Relaxed structures: Fm-3m TiN(100) on Ccce AuSn4(010)

9 cells of TiN(100) on 2 of AuSn4(010), with [01-1] along [101]; the film is strained by +2.9% and +2.6% in the plane and −0.9% along its normal. The learned potential PET-MAD placed the film on the substrate, for up to three pairs of terminations. DFT then relaxed up to 6 Å on each side of the interface, with the rest of the substrate held and the rest of the film rigid, and the same atoms of each slab alone.

The interface (8 Au, 54 N, 32 Sn and 54 Ti atoms), relaxed in r2SCAN+rVV10:
148
Lattice="6.5157 6.5326 0 -6.5157 6.5326 0 0 0 35.84" pbc="T T F"
Au -0.003 6.525 6.514
Au -0.003 13.058 6.514
Sn -4.662 4.697 6.895
Sn 1.854 4.697 6.895
Sn -1.86 8.356 6.9
Sn 4.655 8.356 6.9
Sn 1.807 1.851 6.955
Sn -1.818 4.671 6.96
Sn 1.807 8.383 6.955
Sn -1.818 11.204 6.96
Sn 1.076 1.083 9.76
Sn -2.182 2.194 9.791
Sn -4.335 4.349 9.792
Sn 2.18 4.349 9.792
Sn -1.073 5.458 9.761
Sn 5.443 5.458 9.761
Sn 1.076 7.616 9.76
Sn -2.182 8.726 9.791
Au 0 3.266 11.314
Au -3.258 6.533 11.314
Au 3.258 6.533 11.314
Au 0 9.799 11.314
Sn -1.056 1.06 12.847
Sn 4.316 4.33 12.819
Sn 1.08 5.45 12.796
Sn -1.08 7.615 12.793
Sn -4.318 8.735 12.819
Sn 1.056 12.004 12.849
Sn -2.183 4.345 12.88
Sn 2.183 8.718 12.88
Sn 5.029 5.043 15.597
Sn -5.028 8.015 15.596
Sn 1.486 5.043 15.66
Sn -1.394 5.134 15.713
Sn 1.394 7.925 15.713
Sn -1.486 8.015 15.656
Sn 5.128 7.921 15.771
Sn 1.388 11.67 15.773
Au 3.259 9.795 15.957
Au -3.257 9.795 16.652
N -1.059 3.248 18.864
Ti 1.054 3.244 18.936
N -3.25 5.445 18.865
Ti -1.079 5.423 18.919
N 1.091 5.426 18.865
Ti 3.27 5.465 18.936
N -5.424 7.6 18.867
Ti -3.255 7.562 18.937
N -1.077 7.601 18.864
Ti 1.094 7.602 18.919
N 3.265 7.581 18.864
Ti 5.441 7.598 18.919
N -3.25 9.778 18.935
Ti -1.04 9.782 18.937
N 1.073 9.778 18.865
Ti 3.265 9.778 18.893
N -1.076 11.959 18.867
Ti 1.09 11.96 18.918
N 1.086 3.246 20.908
N -1.08 5.423 20.907
N 3.266 5.433 20.908
N -3.251 7.594 20.908
N 1.095 7.603 20.907
N 5.436 7.603 20.91
N -1.071 9.78 20.908
N 3.265 9.779 20.891
N 1.094 11.956 20.91
Ti -1.085 3.247 20.959
Ti -3.25 5.417 20.959
Ti 1.092 5.425 20.959
Ti -5.423 7.601 20.961
Ti -1.078 7.601 20.959
Ti 3.265 7.608 20.959
Ti -3.251 9.78 20.968
Ti 1.1 9.78 20.959
Ti -1.078 11.957 20.961
N -1.08 3.247 23.039
Ti 1.091 3.247 23.013
N -3.25 5.423 23.039
Ti -1.08 5.423 23.012
N 1.093 5.425 23.039
Ti 3.265 5.427 23.013
N -5.423 7.601 23.041
Ti -3.25 7.599 23.013
N -1.078 7.601 23.039
Ti 1.095 7.603 23.012
N 3.265 7.603 23.039
Ti 5.436 7.603 23.013
N -3.25 9.779 23.034
Ti -1.076 9.778 23.013
N 1.095 9.779 23.039
Ti 3.265 9.779 23.002
N -1.078 11.957 23.041
Ti 1.095 11.956 23.013
Ti -1.08 3.247 25.11
N 1.095 3.246 25.085
Ti -3.252 5.424 25.11
N -1.077 5.423 25.085
Ti 1.092 5.424 25.11
N 3.267 5.423 25.085
Ti -5.424 7.602 25.11
N -3.249 7.601 25.085
Ti -1.08 7.602 25.11
N 1.095 7.601 25.085
Ti 3.264 7.602 25.11
N 5.439 7.601 25.085
Ti -3.252 9.779 25.11
N -1.077 9.778 25.085
Ti 1.092 9.779 25.11
N 3.267 9.778 25.085
Ti -1.08 11.957 25.11
N 1.095 11.956 25.085
N -1.077 3.245 27.194
Ti 1.093 3.245 27.174
N -3.249 5.422 27.194
Ti -1.078 5.422 27.174
N 1.095 5.422 27.194
Ti 3.265 5.422 27.174
N -5.421 7.6 27.194
Ti -3.25 7.6 27.174
N -1.077 7.6 27.194
Ti 1.093 7.6 27.174
N 3.266 7.599 27.194
Ti 5.437 7.6 27.174
N -3.249 9.777 27.194
Ti -1.078 9.777 27.174
N 1.095 9.777 27.194
Ti 3.265 9.777 27.174
N -1.077 11.955 27.194
Ti 1.094 11.955 27.174
Ti -1.076 3.244 29.149
Ti -3.248 5.421 29.149
Ti 1.095 5.421 29.149
Ti -5.42 7.599 29.149
Ti -1.076 7.599 29.149
Ti 3.267 7.599 29.149
Ti -3.248 9.776 29.149
Ti 1.095 9.776 29.149
Ti -1.076 11.954 29.149
N 1.096 3.246 29.305
N -1.076 5.424 29.305
N 3.268 5.424 29.305
N -3.248 7.602 29.305
N 1.096 7.602 29.305
N 5.44 7.601 29.305
N -1.076 9.779 29.305
N 3.268 9.779 29.305
N 1.096 11.957 29.305

The strained slab of Fm-3m TiN(100) alone (54 N and 54 Ti atoms), relaxed in r2SCAN+rVV10:
108
Lattice="6.5157 6.5326 0 -6.5157 6.5326 0 0 0 24" pbc="T T F"
N -1.075 3.248 6.773
N -3.247 5.425 6.773
N 1.096 5.425 6.773
N -5.419 7.603 6.773
N -1.075 7.603 6.773
N 3.268 7.603 6.773
N -3.247 9.78 6.773
N 1.097 9.78 6.773
N -1.075 11.958 6.773
Ti 1.097 3.248 6.923
Ti -1.075 5.425 6.923
Ti 3.268 5.425 6.923
Ti -3.247 7.603 6.923
Ti 1.096 7.603 6.923
Ti 5.44 7.603 6.923
Ti -1.076 9.78 6.923
Ti 3.268 9.78 6.923
Ti 1.096 11.958 6.923
Ti -1.076 3.247 8.924
N 1.097 3.248 8.866
Ti -3.247 5.425 8.924
N -1.075 5.425 8.866
Ti 1.097 5.425 8.924
N 3.268 5.425 8.866
Ti -5.42 7.603 8.924
N -3.247 7.603 8.866
Ti -1.075 7.603 8.924
N 1.096 7.603 8.866
Ti 3.269 7.603 8.924
N 5.44 7.603 8.866
Ti -3.247 9.78 8.924
N -1.075 9.78 8.866
Ti 1.097 9.78 8.924
N 3.268 9.78 8.866
Ti -1.075 11.958 8.924
N 1.096 11.958 8.866
N -1.075 3.248 10.99
Ti 1.097 3.248 10.959
N -3.247 5.426 10.99
Ti -1.075 5.426 10.959
N 1.097 5.426 10.99
Ti 3.269 5.425 10.959
N -5.419 7.603 10.99
Ti -3.247 7.603 10.959
N -1.075 7.603 10.99
Ti 1.097 7.603 10.959
N 3.269 7.603 10.99
Ti 5.441 7.603 10.959
N -3.247 9.78 10.99
Ti -1.075 9.78 10.959
N 1.097 9.78 10.99
Ti 3.269 9.781 10.959
N -1.075 11.958 10.99
Ti 1.097 11.958 10.959
N 1.098 3.247 13.034
N -1.074 5.425 13.034
N 3.27 5.425 13.034
N -3.245 7.603 13.034
N 1.098 7.603 13.034
N 5.442 7.603 13.034
N -1.074 9.78 13.034
N 3.27 9.78 13.034
N 1.098 11.958 13.034
Ti -1.077 3.248 13.058
Ti -3.248 5.426 13.058
Ti 1.095 5.426 13.058
Ti -5.42 7.603 13.058
Ti -1.077 7.603 13.058
Ti 3.267 7.603 13.058
Ti -3.248 9.781 13.058
Ti 1.095 9.781 13.058
Ti -1.077 11.958 13.058
N -1.074 3.246 15.143
Ti 1.097 3.246 15.123
N -3.246 5.424 15.143
Ti -1.075 5.424 15.123
N 1.098 5.423 15.143
Ti 3.269 5.424 15.123
N -5.418 7.601 15.143
Ti -3.247 7.601 15.123
N -1.074 7.601 15.143
Ti 1.097 7.601 15.123
N 3.27 7.601 15.143
Ti 5.441 7.601 15.123
N -3.246 9.779 15.143
Ti -1.075 9.779 15.123
N 1.098 9.779 15.143
Ti 3.269 9.779 15.123
N -1.074 11.956 15.143
Ti 1.097 11.956 15.123
Ti -1.073 3.245 17.097
Ti -3.245 5.423 17.097
Ti 1.099 5.423 17.097
Ti -5.417 7.6 17.097
Ti -1.073 7.6 17.097
Ti 3.271 7.6 17.097
Ti -3.245 9.778 17.097
Ti 1.099 9.778 17.097
Ti -1.073 11.955 17.097
N 1.1 3.248 17.253
N -1.072 5.425 17.253
N 3.271 5.425 17.253
N -3.244 7.603 17.253
N 1.1 7.603 17.253
N 5.443 7.603 17.253
N -1.072 9.781 17.253
N 3.272 9.78 17.253
N 1.1 11.958 17.253
